Relaxed structures from a DFT study of these cases:
- pseudomorphic V on Re(0001)
- V (Im-3m)

They can include metastable forms and reference structures, such as a clean host or a free molecule. Learned potentials proposed many of the starting structures, and made any amorphous part.

Whole layers (Re8V, net moment 0.3 μB), relaxed in r2SCAN+rVV10 with the first 2 atoms held:
9
Lattice="2.7515 0 0 1.3758 2.3829 0 0 0 37.6" pbc="T T F"
Re 0 0 2
Re 2.752 1.589 4.226
Re 0 0 6.475
Re 2.748 1.591 8.692
Re 2.748 0.002 10.922
Re 2.748 1.591 13.165
Re 1.377 2.382 15.357
Re 2.761 1.583 17.61
V 2.076 0.39 19.617

Whole layers (Re8V, net moment 2.1 μB), relaxed in r2SCAN+rVV10 with the first 2 atoms held:
9
Lattice="2.7515 0 0 1.3758 2.3829 0 0 0 37.6" pbc="T T F"
Re 0 0 2
Re 2.752 1.589 4.226
Re 0 0 6.489
Re 2.752 1.588 8.675
Re 1.376 2.383 10.943
Re 2.751 1.588 13.134
Re 1.376 2.382 15.394
Re 2.752 1.588 17.595
V 1.376 0.791 19.709

Whole layers (Re8V), relaxed in PBEsol with the first 2 atoms held:
9
Lattice="2.7509 0 0 1.3755 2.3824 0 0 0 37.5917" pbc="T T F"
Re 0 0 2
Re 2.751 1.588 4.225
Re 1.377 2.382 6.468
Re 2.75 1.589 8.677
Re 0 0 10.906
Re 2.751 1.588 13.135
Re 1.381 2.38 15.331
Re 2.762 1.582 17.566
V 2.078 0.389 19.576

Whole layers (Re8V), relaxed in rev-vdW-DF2 with the first 2 atoms held:
9
Lattice="2.7676 0 0 1.3838 2.3968 0 0 0 37.82" pbc="T T F"
Re 0 0 2.012
Re 2.768 1.598 4.251
Re 1.385 2.396 6.507
Re 2.766 1.599 8.726
Re 0 0 10.968
Re 2.767 1.598 13.208
Re 1.39 2.394 15.415
Re 2.777 1.593 17.665
V 2.091 0.391 19.685

Whole layers (Re8V), relaxed in RPBE with the first 2 atoms held:
9
Lattice="2.7849 0 0 1.3924 2.4118 0 0 0 38.0565" pbc="T T F"
Re 0 0 2.024
Re 2.785 1.608 4.278
Re 1.394 2.411 6.55
Re 2.784 1.609 8.787
Re 2.784 0 11.045
Re 2.785 1.608 13.305
Re 1.397 2.409 15.526
Re 2.794 1.602 17.796
V 2.101 0.394 19.838

Whole layers (Re8V2, net moment 1.2 μB), relaxed in r2SCAN+rVV10 with the first 2 atoms held:
10
Lattice="2.7515 0 0 1.3758 2.3829 0 0 0 37.6" pbc="T T F"
Re 0 0 2
Re 2.752 1.589 4.226
Re 2.75 0.001 6.482
Re 2.748 1.59 8.682
Re 2.743 0.004 10.935
Re 2.746 1.591 13.146
Re 2.742 0.004 15.383
Re 2.778 1.572 17.583
V 2.051 0.403 19.737
V 2.734 1.597 21.693

Whole layers (Re8V2), relaxed in PBEsol with the first 2 atoms held:
10
Lattice="2.7509 0 0 1.3755 2.3824 0 0 0 37.5917" pbc="T T F"
Re 0 0 2
Re 2.751 1.588 4.225
Re 2.749 0.001 6.472
Re 2.747 1.59 8.671
Re 2.743 0.004 10.913
Re 2.745 1.59 13.123
Re 2.744 0.003 15.35
Re 2.769 1.576 17.549
V 2.061 0.396 19.693
V 2.749 1.586 21.613

Whole layers (Re8V2), relaxed in rev-vdW-DF2 with the first 2 atoms held:
10
Lattice="2.7676 0 0 1.3838 2.3968 0 0 0 37.82" pbc="T T F"
Re 0 0 2.012
Re 2.768 1.598 4.251
Re 2.765 0.001 6.511
Re 2.762 1.601 8.719
Re 2.759 0.005 10.976
Re 2.762 1.601 13.195
Re 2.761 0.004 15.436
Re 2.787 1.588 17.646
V 2.079 0.4 19.802
V 2.773 1.597 21.734

Whole layers (Re8V2), relaxed in RPBE with the first 2 atoms held:
10
Lattice="2.7849 0 0 1.3924 2.4118 0 0 0 38.0565" pbc="T T F"
Re 0 0 2.024
Re 2.785 1.608 4.278
Re 2.784 0.001 6.554
Re 2.783 1.609 8.78
Re 2.779 0.003 11.053
Re 2.782 1.609 13.292
Re 2.782 0.002 15.55
Re 2.808 1.595 17.777
V 2.089 0.402 19.964
V 2.785 1.608 21.95

Whole layers (Re8V3, net moment 1.4 μB), relaxed in r2SCAN+rVV10 with the first 2 atoms held:
11
Lattice="2.7515 0 0 1.3758 2.3829 0 0 0 37.6" pbc="T T F"
Re 0 0 2
Re 2.752 1.589 4.226
Re 2.75 0.002 6.479
Re 2.747 1.592 8.686
Re 2.744 0.006 10.928
Re 2.748 1.593 13.151
Re 2.745 0.007 15.371
Re 2.79 1.569 17.59
V 2.076 0.393 19.715
V 2.747 1.594 21.771
V 2.05 0.408 23.726

Whole layers (Re8V3), relaxed in PBEsol with the first 2 atoms held:
11
Lattice="2.7509 0 0 1.3755 2.3824 0 0 0 37.5917" pbc="T T F"
Re 0 0 2
Re 2.751 1.588 4.225
Re 2.75 0.001 6.471
Re 2.745 1.591 8.672
Re 2.743 0.005 10.911
Re 2.748 1.59 13.124
Re 2.745 0.004 15.344
Re 2.783 1.57 17.552
V 2.073 0.391 19.676
V 2.754 1.586 21.709
V 2.064 0.396 23.638

Whole layers (Re8V3, net moment 0.2 μB), relaxed in rev-vdW-DF2 with the first 2 atoms held:
11
Lattice="2.7676 0 0 1.3838 2.3968 0 0 0 37.82" pbc="T T F"
Re 0 0 2.012
Re 2.768 1.598 4.251
Re 2.766 0.001 6.511
Re 2.762 1.601 8.721
Re 2.759 0.005 10.974
Re 2.765 1.599 13.197
Re 2.762 0.004 15.429
Re 2.799 1.58 17.649
V 2.087 0.393 19.784
V 2.772 1.596 21.829
V 2.078 0.399 23.77

Whole layers (Re8V3, net moment 0.7 μB), relaxed in RPBE with the first 2 atoms held:
11
Lattice="2.7849 0 0 1.3924 2.4118 0 0 0 38.0565" pbc="T T F"
Re 0 0 2.024
Re 2.785 1.608 4.278
Re 2.784 0 6.554
Re 2.781 1.61 8.782
Re 2.777 0.004 11.052
Re 2.783 1.608 13.293
Re 2.779 0.003 15.543
Re 2.816 1.589 17.78
V 2.095 0.397 19.948
V 2.781 1.608 22.048
V 2.081 0.405 24.052

Whole layers (Re8V), relaxed in r2SCAN+rVV10 with the first 2 atoms held:
9
Lattice="2.7515 0 0 1.3758 2.3829 0 0 0 37.6" pbc="T T F"
Re 0 0 2
Re 2.752 1.589 4.226
Re 1.379 2.381 6.474
Re 2.757 1.585 8.692
Re 1.381 2.38 10.918
Re 2.75 1.589 13.163
Re 2.712 0.023 15.349
V 3.426 1.199 17.523
Re 2.746 0.003 19.514

Whole layers (Re8V), relaxed in r2SCAN+rVV10 with the first 2 atoms held:
9
Lattice="2.7515 0 0 1.3758 2.3829 0 0 0 37.6" pbc="T T F"
Re 0 0 2
Re 2.752 1.589 4.226
Re 2.752 0.001 6.483
Re 2.752 1.591 8.68
Re 2.752 0.003 10.935
Re 2.752 1.593 13.14
Re 2.751 0.005 15.373
V 2.752 1.594 17.465
Re 1.376 0.801 19.449

Whole layers (Re8V), relaxed in PBEsol with the first 2 atoms held:
9
Lattice="2.7509 0 0 1.3755 2.3824 0 0 0 37.5917" pbc="T T F"
Re 0 0 2
Re 2.751 1.588 4.225
Re 1.381 2.379 6.468
Re 2.759 1.583 8.678
Re 1.385 2.376 10.904
Re 2.751 1.587 13.137
Re 2.725 0.014 15.321
V 3.333 1.251 17.488
Re 2.623 0.073 19.474

Whole layers (Re8V), relaxed in rev-vdW-DF2 with the first 2 atoms held:
9
Lattice="2.7676 0 0 1.3838 2.3968 0 0 0 37.82" pbc="T T F"
Re 0 0 2.012
Re 2.768 1.598 4.251
Re 1.386 2.395 6.506
Re 2.771 1.596 8.727
Re 1.387 2.395 10.965
Re 2.757 1.603 13.21
Re 2.734 0.019 15.406
V 3.329 1.274 17.585
Re 2.609 0.091 19.581

Whole layers (Re8V), relaxed in RPBE with the first 2 atoms held:
9
Lattice="2.7849 0 0 1.3924 2.4118 0 0 0 38.0565" pbc="T T F"
Re 0 0 2.024
Re 2.785 1.608 4.278
Re 1.395 2.41 6.548
Re 2.789 1.605 8.789
Re 1.396 2.41 11.04
Re 2.78 1.611 13.308
Re 2.75 0.021 15.517
V 3.411 1.247 17.727
Re 2.702 0.047 19.744
